Relaxed structures: amorphous Hf0.6Nd0.4O1.1N0.47 on 4H-SiC

The learned potential PET-MAD made the insulator by melting and quenching. DFT then relaxed each cell, the stacks only partly.

A periodic stack with two interfaces, and hydrogen caps where the channel is cut (C120H24Hf22N21Nd15O47Si120), relaxed in r2SCAN:
369
Lattice="9.2284 5.328 0 -9.2284 5.328 0 0 0 45.3723" pbc="T T T"
Si 0.021 0.013 0.015
Si -1.556 8.012 0.009
Si -4.598 7.939 0.117
Si 6.135 5.315 0.493
C -3.071 1.783 0.59
C 0.044 1.787 0.584
C -4.607 4.436 0.558
C -1.533 4.434 0.588
C 1.562 4.45 0.576
C -6.152 7.078 0.628
C -3.052 7.084 0.649
C -0.01 7.105 0.568
C 3.098 7.092 0.567
C 1.528 9.735 0.596
C 4.597 4.411 0.674
C 7.707 4.454 0.678
Si -3.077 1.791 2.54
Si 0.018 1.786 2.484
Si -4.617 4.439 2.464
Si -1.535 4.44 2.474
Si 1.539 4.445 2.474
Si -6.157 7.089 2.504
Si -3.068 7.084 2.519
Si -0.001 7.098 2.476
Si 3.073 7.106 2.473
Si 1.542 9.761 2.486
Si 4.597 4.433 2.579
Si -1.523 9.764 2.58
C -1.538 0.888 3.142
C 1.538 0.888 3.142
C -6.152 3.552 3.142
C -3.076 3.552 3.142
C 0 3.552 3.142
C 3.076 3.552 3.142
C 6.152 3.552 3.142
C -4.614 6.216 3.142
C -1.538 6.216 3.142
C 1.538 6.216 3.142
C 4.614 6.216 3.142
C 0 8.88 3.142
Si -1.538 0.888 5.036
Si 1.538 0.888 5.036
Si -6.152 3.552 5.036
Si -3.076 3.552 5.036
Si 0 3.552 5.036
Si 3.076 3.552 5.036
Si 6.152 3.552 5.036
Si -4.614 6.216 5.036
Si -1.538 6.216 5.036
Si 1.538 6.216 5.036
Si 4.614 6.216 5.036
Si 0 8.88 5.036
C -3.076 1.776 5.666
C 0 1.776 5.666
C 3.076 1.776 5.666
C -7.69 4.44 5.666
C -4.614 4.44 5.666
C -1.538 4.44 5.666
C 1.538 4.44 5.666
C 4.614 4.44 5.666
C 7.69 4.44 5.666
C -3.076 7.104 5.666
C 0 7.104 5.666
C 3.076 7.104 5.666
Si -3.076 1.776 7.554
Si 0 1.776 7.554
Si 3.076 1.776 7.554
Si -7.69 4.44 7.554
Si -4.614 4.44 7.554
Si -1.538 4.44 7.554
Si 1.538 4.44 7.554
Si 4.614 4.44 7.554
Si 7.69 4.44 7.554
Si -3.076 7.104 7.554
Si 0 7.104 7.554
Si 3.076 7.104 7.554
C 0 0 8.178
C -4.614 2.664 8.178
C -1.538 2.664 8.178
C 1.538 2.664 8.178
C 4.614 2.664 8.178
C -6.152 5.328 8.178
C -3.076 5.328 8.178
C 0 5.328 8.178
C 3.076 5.328 8.178
C 6.152 5.328 8.178
C -1.538 7.992 8.178
C 1.538 7.992 8.178
Si 0 0 10.071
Si -4.614 2.664 10.071
Si -1.538 2.664 10.071
Si 1.538 2.664 10.071
Si 4.614 2.664 10.071
Si -6.152 5.328 10.071
Si -3.076 5.328 10.071
Si 0 5.328 10.071
Si 3.076 5.328 10.071
Si 6.152 5.328 10.071
Si -1.538 7.992 10.071
Si 1.538 7.992 10.071
C -3.076 1.776 10.702
C 0 1.776 10.702
C 3.076 1.776 10.702
C -7.69 4.44 10.702
C -4.614 4.44 10.702
C -1.538 4.44 10.702
C 1.538 4.44 10.702
C 4.614 4.44 10.702
C 7.69 4.44 10.702
C -3.076 7.104 10.702
C 0 7.104 10.702
C 3.076 7.104 10.702
H -3.076 1.776 11.772
H 0 1.776 11.772
H 3.076 1.776 11.772
H -7.69 4.44 11.772
H -4.614 4.44 11.772
H -1.538 4.44 11.772
H 1.538 4.44 11.772
H 4.614 4.44 11.772
H 7.69 4.44 11.772
H -3.076 7.104 11.772
H 0 7.104 11.772
H 3.076 7.104 11.772
H -3.076 1.776 15.632
H 0 1.776 15.632
H 3.076 1.776 15.632
H -7.69 4.44 15.632
H -4.614 4.44 15.632
H -1.538 4.44 15.632
H 1.538 4.44 15.632
H 4.614 4.44 15.632
H 7.69 4.44 15.632
H -3.076 7.104 15.632
H 0 7.104 15.632
H 3.076 7.104 15.632
C -3.076 1.776 16.702
C 0 1.776 16.702
C 3.076 1.776 16.702
C -7.69 4.44 16.702
C -4.614 4.44 16.702
C -1.538 4.44 16.702
C 1.538 4.44 16.702
C 4.614 4.44 16.702
C 7.69 4.44 16.702
C -3.076 7.104 16.702
C 0 7.104 16.702
C 3.076 7.104 16.702
Si 0 0 17.333
Si -4.614 2.664 17.333
Si -1.538 2.664 17.333
Si 1.538 2.664 17.333
Si 4.614 2.664 17.333
Si -6.152 5.328 17.333
Si -3.076 5.328 17.333
Si 0 5.328 17.333
Si 3.076 5.328 17.333
Si 6.152 5.328 17.333
Si -1.538 7.992 17.333
Si 1.538 7.992 17.333
C 0 0 19.227
C -4.614 2.664 19.227
C -1.538 2.664 19.227
C 1.538 2.664 19.227
C 4.614 2.664 19.227
C -6.152 5.328 19.227
C -3.076 5.328 19.227
C 0 5.328 19.227
C 3.076 5.328 19.227
C 6.152 5.328 19.227
C -1.538 7.992 19.227
C 1.538 7.992 19.227
Si -3.076 1.776 19.85
Si 0 1.776 19.85
Si 3.076 1.776 19.85
Si -7.69 4.44 19.85
Si -4.614 4.44 19.85
Si -1.538 4.44 19.85
Si 1.538 4.44 19.85
Si 4.614 4.44 19.85
Si 7.69 4.44 19.85
Si -3.076 7.104 19.85
Si 0 7.104 19.85
Si 3.076 7.104 19.85
C -3.076 1.776 21.738
C 0 1.776 21.738
C 3.076 1.776 21.738
C -7.69 4.44 21.738
C -4.614 4.44 21.738
C -1.538 4.44 21.738
C 1.538 4.44 21.738
C 4.614 4.44 21.738
C 7.69 4.44 21.738
C -3.076 7.104 21.738
C 0 7.104 21.738
C 3.076 7.104 21.738
Si -1.538 0.888 22.368
Si 1.538 0.888 22.368
Si -6.152 3.552 22.368
Si -3.076 3.552 22.368
Si 0 3.552 22.368
Si 3.076 3.552 22.368
Si 6.152 3.552 22.368
Si -4.614 6.216 22.368
Si -1.538 6.216 22.368
Si 1.538 6.216 22.368
Si 4.614 6.216 22.368
Si 0 8.88 22.368
C -1.538 0.888 24.262
C 1.538 0.888 24.262
C -6.152 3.552 24.262
C -3.076 3.552 24.262
C 0 3.552 24.262
C 3.076 3.552 24.262
C 6.152 3.552 24.262
C -4.614 6.216 24.262
C -1.538 6.216 24.262
C 1.538 6.216 24.262
C 4.614 6.216 24.262
C 0 8.88 24.262
Si -3.071 1.779 24.894
Si 0 1.777 24.924
Si 3.071 1.783 24.91
Si -4.614 4.44 24.88
Si -1.535 4.436 24.908
Si 1.537 4.438 24.902
Si 4.611 4.428 24.91
Si 7.686 4.444 24.9
Si -3.079 7.106 24.906
Si 0 7.104 24.881
Si 3.077 7.104 24.881
Si 1.53 9.769 24.88
C -3.076 1.796 26.784
C -0.001 1.784 26.833
C 3.055 1.788 26.809
C -4.623 4.448 26.771
C -1.532 4.442 26.832
C 4.6 4.417 26.813
C 1.534 4.45 26.804
C 7.666 4.456 26.794
C -3.077 7.106 26.815
C -0.001 7.115 26.769
C 3.074 7.114 26.766
C 1.511 9.767 26.752
Si -6.199 5.325 27.35
Si -4.621 2.67 27.359
Si -3.083 5.324 27.377
Si 3.082 5.342 27.405
Si 0.013 5.356 27.4
Si 6.115 5.351 27.389
Si -1.528 8.012 27.389
Si 1.534 8.009 27.365
Si -1.534 2.653 27.517
Si 1.528 2.679 27.481
Si 9.217 5.323 27.456
Si -4.634 7.96 27.523
O -6.204 5.256 28.979
O 3.057 5.401 29.041
O 5.999 5.459 29.031
O -1.418 8.033 29.039
O 1.533 7.982 29.012
O 4.589 7.971 29.037
O 1.51 2.807 29.145
O -3.135 5.259 29.08
O 0.035 5.436 29.092
O -0.007 10.61 29.065
N -1.587 2.692 29.249
N -4.588 7.772 29.253
Hf -4.776 5.975 30.109
Hf 1.856 4.525 30.405
Hf -1.507 4.615 30.371
Hf 6.058 7.125 30.366
Nd 6.257 3.661 30.507
Hf 0.013 7.427 30.479
Hf 3.081 7.817 30.474
Nd 0.049 1.419 30.718
O 0.119 3.82 31.34
O 7.151 5.805 31.343
N 1.692 6.472 31.296
N -1.413 6.391 31.457
O -2.683 3.539 31.599
N -6.243 4.205 31.554
N 4.474 6.991 31.833
O 0.016 8.828 31.943
O 2.887 4.025 31.984
O -4.439 6.263 32.039
O 6.039 3.51 32.829
Nd -4.36 3.952 33.111
Hf 1.685 9.435 33.065
O -0.549 1.707 33.175
Hf 2.734 6.132 33.156
Nd 3.939 2.5 33.4
Nd -1.412 7.635 33.521
Nd 6.355 5.799 33.602
Nd -0.577 4.049 33.684
O 1.024 5.699 34.25
N -7.004 5.84 34.194
N 2.585 8.008 34.154
O 4.009 5.033 34.306
O -0.79 9.925 34.517
O -3.164 2.606 34.623
O -2.058 5.613 34.588
Hf 0.377 1.034 34.829
O 0.368 2.941 35.466
N -4.326 7.36 35.608
O 6.191 5.438 36.155
Hf -2.805 6.349 36.324
Nd 1.468 6.932 36.294
Nd 4.146 4.129 36.438
Hf -3.816 2.584 36.546
O -1.004 7.712 36.473
Nd -6.126 5.67 36.628
Hf -1.33 9.804 36.664
N 0.375 0.335 36.896
N -3.809 4.597 36.906
O 2.115 4.973 37.348
O 3.54 7.707 37.259
O 2.933 2.33 37.731
Nd 0.586 3.08 37.778
N -2.738 2.366 38.24
O -2.945 6.599 38.483
N 7.649 4.541 38.696
O 4.601 4.596 38.672
O -6.787 4.833 38.748
O -0.804 4.742 38.827
Hf -2.724 4.414 38.862
Hf -8.799 5.336 39.139
N 1.494 7.092 39.051
Hf 2.779 5.346 39.35
Hf 6.133 5.988 39.353
Nd -0.813 7.521 39.447
Hf 3.025 8.293 39.362
O 0.482 1.813 39.625
Nd -4.783 7.672 39.568
N 4.021 6.646 40.335
O 2.556 3.879 40.668
O -3.438 4.252 40.691
O 0.343 9.467 40.799
O 7.114 6.51 40.902
O -1.665 6.614 41.259
O 2.962 8.941 41.367
O 5.373 3.639 41.494
O -4.847 6.586 41.559
Nd -1.207 4.254 42.164
Hf -4.69 4.698 42.409
Hf 3.26 7.048 42.48
Hf -2.986 7.367 42.505
Hf 3.309 3.479 42.559
Hf 1.32 9.611 42.608
Nd 6.87 5.914 42.905
N -4.553 2.646 43.498
N 3.351 5.249 43.549
N -3.09 5.434 43.532
N 1.609 7.864 43.533
N -1.539 2.544 43.606
N -6.317 5.231 43.575
O 1.819 2.763 43.664
O 0.002 5.275 43.68
O -0.125 10.552 43.741
O -1.752 8.29 43.778
O -4.56 8.009 43.864
Si -4.611 2.674 45.239
Si -1.484 2.673 45.27
Si 1.59 2.679 45.297
Si -6.179 5.307 45.27
Si -3.058 5.321 45.267
Si 0.004 5.317 45.284
Si 3.101 5.324 45.283
Si 1.542 7.943 45.264

A periodic stack with two interfaces, and hydrogen caps where the channel is cut (C120H24Hf22N21Nd15O47Si120), relaxed in r2SCAN:
369
Lattice="9.2284 5.328 0 -9.2284 5.328 0 0 0 45.7211" pbc="T T T"
Si 3.042 5.245 0.018
Si -3.078 5.329 0.023
Si -0.015 5.325 0.007
Si -4.612 7.99 0.508
C -0.052 1.762 0.558
C 3.047 1.782 0.61
C -4.616 4.419 0.581
C -1.555 4.426 0.603
C 1.498 4.413 0.632
C -7.669 4.457 0.574
C -0.019 7.107 0.617
C 3.025 7.061 0.559
C 6.1 7.073 0.562
C -1.551 9.758 0.601
C 4.593 4.438 0.717
C -3.067 7.096 0.656
Si -0.018 1.777 2.458
Si -7.684 4.439 2.47
Si -4.616 4.422 2.482
Si -1.54 4.426 2.491
Si 1.522 4.436 2.506
Si 7.699 4.445 2.485
Si 0.004 7.11 2.498
Si 3.064 7.098 2.472
Si 6.149 7.101 2.462
Si 3.058 1.773 2.554
Si 4.612 4.454 2.592
Si -3.061 7.097 2.576
C -1.538 0.888 3.142
C 1.538 0.888 3.142
C -6.152 3.552 3.142
C -3.076 3.552 3.142
C 0 3.552 3.142
C 3.076 3.552 3.142
C 6.152 3.552 3.142
C -4.614 6.216 3.142
C -1.538 6.216 3.142
C 1.538 6.216 3.142
C 4.614 6.216 3.142
C 0 8.88 3.142
Si -1.538 0.888 5.036
Si 1.538 0.888 5.036
Si -6.152 3.552 5.036
Si -3.076 3.552 5.036
Si 0 3.552 5.036
Si 3.076 3.552 5.036
Si 6.152 3.552 5.036
Si -4.614 6.216 5.036
Si -1.538 6.216 5.036
Si 1.538 6.216 5.036
Si 4.614 6.216 5.036
Si 0 8.88 5.036
C -3.076 1.776 5.666
C 0 1.776 5.666
C 3.076 1.776 5.666
C -7.69 4.44 5.666
C -4.614 4.44 5.666
C -1.538 4.44 5.666
C 1.538 4.44 5.666
C 4.614 4.44 5.666
C 7.69 4.44 5.666
C -3.076 7.104 5.666
C 0 7.104 5.666
C 3.076 7.104 5.666
Si -3.076 1.776 7.554
Si 0 1.776 7.554
Si 3.076 1.776 7.554
Si -7.69 4.44 7.554
Si -4.614 4.44 7.554
Si -1.538 4.44 7.554
Si 1.538 4.44 7.554
Si 4.614 4.44 7.554
Si 7.69 4.44 7.554
Si -3.076 7.104 7.554
Si 0 7.104 7.554
Si 3.076 7.104 7.554
C 0 0 8.178
C -4.614 2.664 8.178
C -1.538 2.664 8.178
C 1.538 2.664 8.178
C 4.614 2.664 8.178
C -6.152 5.328 8.178
C -3.076 5.328 8.178
C 0 5.328 8.178
C 3.076 5.328 8.178
C 6.152 5.328 8.178
C -1.538 7.992 8.178
C 1.538 7.992 8.178
Si 0 0 10.071
Si -4.614 2.664 10.071
Si -1.538 2.664 10.071
Si 1.538 2.664 10.071
Si 4.614 2.664 10.071
Si -6.152 5.328 10.071
Si -3.076 5.328 10.071
Si 0 5.328 10.071
Si 3.076 5.328 10.071
Si 6.152 5.328 10.071
Si -1.538 7.992 10.071
Si 1.538 7.992 10.071
C -3.076 1.776 10.702
C 0 1.776 10.702
C 3.076 1.776 10.702
C -7.69 4.44 10.702
C -4.614 4.44 10.702
C -1.538 4.44 10.702
C 1.538 4.44 10.702
C 4.614 4.44 10.702
C 7.69 4.44 10.702
C -3.076 7.104 10.702
C 0 7.104 10.702
C 3.076 7.104 10.702
H -3.076 1.776 11.772
H 0 1.776 11.772
H 3.076 1.776 11.772
H -7.69 4.44 11.772
H -4.614 4.44 11.772
H -1.538 4.44 11.772
H 1.538 4.44 11.772
H 4.614 4.44 11.772
H 7.69 4.44 11.772
H -3.076 7.104 11.772
H 0 7.104 11.772
H 3.076 7.104 11.772
H -3.076 1.776 15.632
H 0 1.776 15.632
H 3.076 1.776 15.632
H -7.69 4.44 15.632
H -4.614 4.44 15.632
H -1.538 4.44 15.632
H 1.538 4.44 15.632
H 4.614 4.44 15.632
H 7.69 4.44 15.632
H -3.076 7.104 15.632
H 0 7.104 15.632
H 3.076 7.104 15.632
C -3.076 1.776 16.702
C 0 1.776 16.702
C 3.076 1.776 16.702
C -7.69 4.44 16.702
C -4.614 4.44 16.702
C -1.538 4.44 16.702
C 1.538 4.44 16.702
C 4.614 4.44 16.702
C 7.69 4.44 16.702
C -3.076 7.104 16.702
C 0 7.104 16.702
C 3.076 7.104 16.702
Si 0 0 17.333
Si -4.614 2.664 17.333
Si -1.538 2.664 17.333
Si 1.538 2.664 17.333
Si 4.614 2.664 17.333
Si -6.152 5.328 17.333
Si -3.076 5.328 17.333
Si 0 5.328 17.333
Si 3.076 5.328 17.333
Si 6.152 5.328 17.333
Si -1.538 7.992 17.333
Si 1.538 7.992 17.333
C 0 0 19.227
C -4.614 2.664 19.227
C -1.538 2.664 19.227
C 1.538 2.664 19.227
C 4.614 2.664 19.227
C -6.152 5.328 19.227
C -3.076 5.328 19.227
C 0 5.328 19.227
C 3.076 5.328 19.227
C 6.152 5.328 19.227
C -1.538 7.992 19.227
C 1.538 7.992 19.227
Si -3.076 1.776 19.85
Si 0 1.776 19.85
Si 3.076 1.776 19.85
Si -7.69 4.44 19.85
Si -4.614 4.44 19.85
Si -1.538 4.44 19.85
Si 1.538 4.44 19.85
Si 4.614 4.44 19.85
Si 7.69 4.44 19.85
Si -3.076 7.104 19.85
Si 0 7.104 19.85
Si 3.076 7.104 19.85
C -3.076 1.776 21.738
C 0 1.776 21.738
C 3.076 1.776 21.738
C -7.69 4.44 21.738
C -4.614 4.44 21.738
C -1.538 4.44 21.738
C 1.538 4.44 21.738
C 4.614 4.44 21.738
C 7.69 4.44 21.738
C -3.076 7.104 21.738
C 0 7.104 21.738
C 3.076 7.104 21.738
Si -1.538 0.888 22.369
Si 1.538 0.888 22.369
Si -6.152 3.552 22.369
Si -3.076 3.552 22.369
Si 0 3.552 22.369
Si 3.076 3.552 22.369
Si 6.152 3.552 22.369
Si -4.614 6.216 22.369
Si -1.538 6.216 22.369
Si 1.538 6.216 22.369
Si 4.614 6.216 22.369
Si 0 8.88 22.369
C -1.538 0.888 24.262
C 1.538 0.888 24.262
C -6.152 3.552 24.262
C -3.076 3.552 24.262
C 0 3.552 24.262
C 3.076 3.552 24.262
C 6.152 3.552 24.262
C -4.614 6.216 24.262
C -1.538 6.216 24.262
C 1.538 6.216 24.262
C 4.614 6.216 24.262
C 0 8.88 24.262
Si -4.628 4.448 24.842
Si -3.068 7.118 24.817
Si -3.068 1.77 24.908
Si -0.005 1.775 24.924
Si 3.058 1.779 24.906
Si -7.693 4.441 24.921
Si -1.521 4.435 24.854
Si 1.551 4.439 24.926
Si 4.622 4.43 24.928
Si 7.694 4.445 24.911
Si 0.01 7.113 24.912
Si 3.087 7.087 24.933
C -3.038 7.119 26.685
C -3.053 1.803 26.796
C -0.009 1.788 26.815
C 3.042 1.772 26.794
C 1.562 4.433 26.824
C 4.67 4.378 26.827
C -4.623 4.489 26.763
C -1.497 4.454 26.802
C 7.696 4.46 26.802
C 0.019 7.132 26.812
C 3.129 7.075 26.832
C 1.543 9.759 26.817
Si -3.047 5.357 26.963
Si -4.574 2.709 27.382
Si 0.066 5.371 27.412
Si 6.168 5.359 27.441
Si -4.605 7.875 27.4
Si -1.544 8.019 27.427
Si -0.004 0.007 27.458
Si -1.533 2.686 27.519
Si 1.521 2.661 27.472
Si -6.19 5.349 27.473
Si 1.6 7.975 27.452
Si 3.151 5.226 27.576
O -4.454 7.38 28.939
O -4.486 3.026 28.973
O -1.721 8.002 29.038
O -0.023 0.071 29.089
O 1.391 2.598 29.149
O -6.253 5.34 29.113
O 0.101 5.383 29.058
O 6.194 5.508 29.1
O 1.692 7.876 29.08
N -1.544 2.871 29.238
N 3.327 5.006 29.24
Hf 0.054 3.78 30.31
Nd 3.591 6.917 30.307
Nd 5.227 3.651 30.406
Nd -3.611 4.802 30.35
Hf -7.729 5.999 30.438
Nd -0.055 7.508 30.525
Hf -1.997 1.289 30.593
O -1.403 5.281 31.247
N -0.179 1.595 31.476
O -3.326 2.598 31.506
O 7.102 4.708 31.534
O 0.988 9.636 31.521
O -6.531 6.854 31.81
N -3.516 6.814 32.019
O -5.205 4.402 32.133
O 4.127 4.953 32.119
N 1.922 7.052 32.068
N 0.868 4.022 32.227
Hf 2.29 5.239 32.828
O -0.84 7.918 32.807
Hf -0.622 10.01 32.91
Hf 2.477 8.745 33.035
Hf -1.866 6.233 33.091
Hf -5.098 6.377 33.074
Hf -0.21 2.65 33.323
N -2.01 1.388 33.581
Hf -3.433 3.055 33.577
O -1.534 4.185 33.797
O 4.013 7.716 34.044
Nd 5.179 4.717 34.214
N 1.229 9.924 34.181
O -4.098 5.087 34.443
O -4.688 7.793 34.601
O 7.507 4.412 34.749
O 2.844 4.906 34.699
N 0.377 2.046 35.231
N -1.835 6.407 35.296
Hf -1.688 1.015 35.619
O -2.65 2.853 35.66
Hf -7.816 5.524 36.004
Hf -1.473 4.583 36.08
Hf -3.983 6.467 36.111
Nd 2.145 3.442 36.23
Nd -0.813 8.243 36.32
N 5.612 5.857 36.549
N -6.047 6.428 36.699
O 1.35 9.01 36.823
O 0.3 4.675 37.039
O 8.741 5.524 37.062
Hf -4.012 2.658 37.271
N -3.081 4.712 37.454
N -3.209 8.093 37.472
Hf 5.252 4.533 38.062
O 3.296 3.842 38.326
N 3.388 7.955 38.274
N -0.129 7.562 38.787
Hf 1.58 8.856 38.809
N -3.141 2.299 39.033
Nd -5.659 6.797 39.15
Nd -0.87 1.186 39.232
O -7.688 5.503 39.184
Nd 1.124 5.395 39.36
O 6.705 4.55 39.515
Hf -2.019 7.854 39.486
O -0.597 3.649 39.678
Hf -2.56 4.31 39.68
O -3.282 6.29 39.775
Hf 4.121 7.61 40.105
O 3.407 5.853 40.617
O 2.39 8.535 40.817
O -4.031 3.722 41.081
O 2.91 1.844 41.338
O -0.356 0.94 41.358
O -1.573 7.952 41.446
O 0.581 5.875 41.555
O -1.886 4.809 41.744
Nd -0.064 3.12 42.402
Nd -7.518 5.185 42.387
Nd 7.498 4.722 42.654
Hf -1.078 6.383 42.674
Nd 2.559 6.637 42.777
Hf -3.375 3.777 43.05
Nd 3.636 2.65 43.262
N 1.555 2.612 43.931
N -1.798 2.77 43.861
N 4.408 8 43.87
N 0.008 10.552 43.914
O -5.94 5.617 44.027
O 1.399 8.076 44.014
O 3.151 4.95 44.13
O 5.888 5.013 44.117
O 0.011 5.368 44.08
O -3.03 5.491 44.086
O -1.615 7.886 44.065
Si -1.61 2.638 45.577
Si 1.452 2.662 45.627
Si 4.544 7.939 45.572
Si 1.493 8.017 45.645
Si -0.006 10.638 45.588
Si -6.118 5.333 45.651
Si 6.114 5.283 45.699
Si -1.534 7.999 45.698
